Relaxed structures: Fm-3m Cu(111) on P-4m2 CdZnTe2(100) [zincblende (110)]

10 cells of Cu(111) on 2 of CdZnTe2(100), with [1-21] along [010]; the film is strained by +1.4% and +1.1% in the plane and −0.8% along its normal. The learned potential PET-MAD placed the film on the substrate, for up to three pairs of terminations. DFT then relaxed up to 6 Å on each side of the interface, with the rest of the substrate held and the rest of the film rigid, and the same atoms of each slab alone.

The interface (Cd10Cu60Te20Zn10), relaxed in r2SCAN+rVV10:
100
Lattice="4.4305 0 0 0 12.7613 0 0 0 46.08" pbc="T T F"
Te 4.429 1.645 6.778
Te 4.429 8.025 6.778
Zn 2.212 2.778 7.567
Zn 2.212 9.159 7.567
Cd 0.002 0.088 9.122
Cd 0.002 6.468 9.122
Te 2.215 4.718 9.291
Te 2.215 11.098 9.291
Te 0 1.727 11.446
Zn 2.215 3.19 11.446
Te 0 8.108 11.446
Zn 2.215 9.571 11.446
Cd 0 0 13.662
Te 2.215 4.653 13.662
Cd 0 6.381 13.662
Te 2.215 11.034 13.662
Te 0 1.727 15.877
Zn 2.215 3.19 15.877
Te 0 8.108 15.877
Zn 2.215 9.571 15.877
Cd 0 0 18.092
Te 2.215 4.653 18.092
Cd 0 6.381 18.092
Te 2.215 11.034 18.092
Te 0 1.727 20.307
Zn 2.215 3.19 20.307
Te 0 8.108 20.307
Zn 2.215 9.571 20.307
Te 2.205 4.662 22.502
Cd 4.419 6.367 22.51
Te 2.216 11.03 22.51
Cd 0.002 12.733 22.5
Te 4.429 1.732 24.683
Zn 2.217 3.166 24.688
Te 4.409 8.11 24.706
Zn 2.19 9.548 24.71
Te 2.268 4.644 26.893
Te 2.123 11.05 26.9
Cd 4.412 0.348 27.072
Cd 4.407 6.691 27.076
Cu 3.208 3.255 29.107
Cu 1.132 9.634 29.119
Cu 0.997 1.972 29.183
Cu 1.003 4.536 29.19
Cu 3.362 8.349 29.197
Cu 3.347 10.91 29.202
Cu 3.248 0.756 29.326
Cu 3.276 5.835 29.272
Cu 1.126 7.136 29.325
Cu 1.087 12.22 29.271
Cu 2.491 2.022 31.241
Cu 0.267 3.275 31.192
Cu 2.515 4.545 31.223
Cu 2.554 9.639 31.215
Cu 0.325 10.912 31.223
Cu 0.336 0.704 31.273
Cu 0.33 5.803 31.262
Cu 2.56 7.105 31.283
Cu 0.349 8.422 31.251
Cu 2.551 12.182 31.275
Cu 1.802 0.721 33.282
Cu 4.007 1.999 33.254
Cu 1.775 3.274 33.262
Cu 3.998 4.54 33.278
Cu 1.798 5.822 33.281
Cu 4.03 7.106 33.27
Cu 1.802 8.38 33.277
Cu 4.003 9.656 33.279
Cu 1.788 10.917 33.274
Cu 4.016 12.197 33.284
Cu 3.271 0.719 35.304
Cu 1.056 1.995 35.304
Cu 3.271 3.271 35.304
Cu 1.056 4.547 35.304
Cu 3.271 5.823 35.304
Cu 1.056 7.099 35.304
Cu 3.271 8.375 35.304
Cu 1.056 9.652 35.304
Cu 3.271 10.928 35.304
Cu 1.056 12.204 35.304
Cu 0.313 0.712 37.321
Cu 2.528 1.988 37.321
Cu 0.313 3.264 37.321
Cu 2.528 4.541 37.321
Cu 0.313 5.817 37.321
Cu 2.528 7.093 37.321
Cu 0.313 8.369 37.321
Cu 2.528 9.645 37.321
Cu 0.313 10.921 37.321
Cu 2.528 12.197 37.321
Cu 1.789 0.713 39.33
Cu 4.004 1.989 39.33
Cu 1.789 3.265 39.33
Cu 4.004 4.541 39.33
Cu 1.789 5.817 39.33
Cu 4.004 7.093 39.33
Cu 1.789 8.37 39.33
Cu 4.004 9.646 39.33
Cu 1.789 10.922 39.33
Cu 4.004 12.198 39.33

The strained slab of Fm-3m Cu(111) alone (Cu60), relaxed in r2SCAN+rVV10:
60
Lattice="4.4305 0 0 0 12.7613 0 0 0 24" pbc="T T F"
Cu 3.253 0.716 6.93
Cu 1.038 1.992 6.93
Cu 3.253 3.268 6.93
Cu 1.038 4.545 6.93
Cu 3.254 5.821 6.93
Cu 1.038 7.097 6.93
Cu 3.254 8.373 6.93
Cu 1.038 9.649 6.93
Cu 3.253 10.925 6.93
Cu 1.038 12.201 6.93
Cu 0.303 0.716 8.944
Cu 2.518 1.992 8.944
Cu 0.302 3.268 8.944
Cu 2.517 4.544 8.944
Cu 0.303 5.821 8.944
Cu 2.518 7.097 8.944
Cu 0.303 8.373 8.944
Cu 2.517 9.649 8.944
Cu 0.302 10.925 8.944
Cu 2.518 12.201 8.944
Cu 1.791 0.715 10.973
Cu 4.006 1.992 10.973
Cu 1.79 3.268 10.973
Cu 4.005 4.544 10.973
Cu 1.79 5.82 10.973
Cu 4.006 7.096 10.974
Cu 1.79 8.372 10.973
Cu 4.005 9.648 10.973
Cu 1.79 10.924 10.973
Cu 4.006 12.201 10.973
Cu 3.268 0.715 13.008
Cu 1.053 1.991 13.008
Cu 3.268 3.268 13.008
Cu 1.053 4.544 13.008
Cu 3.268 5.82 13.008
Cu 1.053 7.096 13.008
Cu 3.268 8.372 13.008
Cu 1.053 9.648 13.008
Cu 3.268 10.924 13.008
Cu 1.053 12.2 13.008
Cu 0.31 0.709 15.025
Cu 2.525 1.985 15.025
Cu 0.31 3.261 15.025
Cu 2.525 4.537 15.025
Cu 0.31 5.813 15.025
Cu 2.525 7.089 15.025
Cu 0.31 8.366 15.025
Cu 2.525 9.642 15.025
Cu 0.31 10.918 15.025
Cu 2.525 12.194 15.025
Cu 1.785 0.71 17.034
Cu 4.001 1.986 17.034
Cu 1.785 3.262 17.034
Cu 4.001 4.538 17.034
Cu 1.785 5.814 17.034
Cu 4.001 7.09 17.034
Cu 1.785 8.366 17.034
Cu 4.001 9.642 17.034
Cu 1.785 10.918 17.034
Cu 4.001 12.195 17.034

The interface (Cd10Cu60Te20Zn10), relaxed in r2SCAN+rVV10:
100
Lattice="4.4305 0 0 0 12.7613 0 0 0 46.08" pbc="T T F"
Te 2.211 4.465 6.907
Te 2.211 10.846 6.907
Cd 4.427 5.92 7.626
Cd 4.427 12.3 7.626
Zn 2.213 3.23 9.213
Zn 2.213 9.61 9.213
Te 4.428 1.747 9.272
Te 4.428 8.128 9.272
Cd 0 0 11.476
Te 2.215 4.653 11.476
Cd 0 6.381 11.476
Te 2.215 11.034 11.476
Te 0 1.727 13.691
Zn 2.215 3.19 13.691
Te 0 8.108 13.691
Zn 2.215 9.571 13.691
Cd 0 0 15.906
Te 2.215 4.653 15.906
Cd 0 6.381 15.906
Te 2.215 11.034 15.906
Te 0 1.727 18.122
Zn 2.215 3.19 18.122
Te 0 8.108 18.122
Zn 2.215 9.571 18.122
Cd 0 0 20.337
Te 2.215 4.653 20.337
Cd 0 6.381 20.337
Te 2.215 11.034 20.337
Te 4.424 1.725 22.549
Zn 2.214 3.171 22.534
Te 4.412 8.106 22.549
Zn 2.19 9.553 22.535
Te 2.292 4.661 24.721
Cd 0.087 6.337 24.73
Te 2.098 11.036 24.729
Cd 4.306 12.712 24.724
Te 0.14 1.785 26.851
Te 4.196 8.152 26.863
Zn 2.358 3.512 27.078
Zn 1.967 9.899 27.095
Cu 1.03 0.799 29.079
Cu 3.211 2.122 29.086
Cu 1.012 3.431 29.118
Cu 3.223 4.671 29.099
Cu 1.045 5.925 29.063
Cu 3.275 7.171 29.086
Cu 1.107 8.5 29.098
Cu 3.312 9.817 29.129
Cu 1.095 11.058 29.116
Cu 3.264 12.305 29.067
Cu 2.497 0.834 31.09
Cu 0.291 2.115 31.113
Cu 2.509 3.369 31.125
Cu 0.274 4.678 31.115
Cu 2.511 5.97 31.108
Cu 0.321 7.224 31.107
Cu 2.531 8.492 31.118
Cu 0.322 9.765 31.141
Cu 2.546 11.053 31.137
Cu 0.3 12.316 31.114
Cu 3.981 0.835 33.138
Cu 3.989 3.394 33.146
Cu 1.78 4.673 33.127
Cu 3.988 5.948 33.138
Cu 1.775 12.326 33.139
Cu 1.77 2.108 33.152
Cu 1.77 7.221 33.158
Cu 3.989 8.492 33.151
Cu 1.782 9.773 33.151
Cu 3.998 11.048 33.157
Cu 1.035 0.839 35.175
Cu 3.25 2.116 35.175
Cu 1.035 3.392 35.175
Cu 3.25 4.668 35.175
Cu 1.035 5.944 35.175
Cu 3.25 7.22 35.175
Cu 1.035 8.496 35.175
Cu 3.25 9.772 35.175
Cu 1.035 11.049 35.175
Cu 3.25 12.325 35.175
Cu 2.507 0.833 37.192
Cu 0.292 2.109 37.192
Cu 2.507 3.385 37.192
Cu 0.292 4.661 37.192
Cu 2.507 5.938 37.192
Cu 0.292 7.214 37.192
Cu 2.507 8.49 37.192
Cu 0.292 9.766 37.192
Cu 2.507 11.042 37.192
Cu 0.292 12.318 37.192
Cu 3.983 0.834 39.2
Cu 1.768 2.11 39.2
Cu 3.983 3.386 39.2
Cu 1.768 4.662 39.2
Cu 3.983 5.938 39.2
Cu 1.768 7.214 39.2
Cu 3.983 8.491 39.2
Cu 1.768 9.767 39.2
Cu 3.983 11.043 39.2
Cu 1.768 12.319 39.2
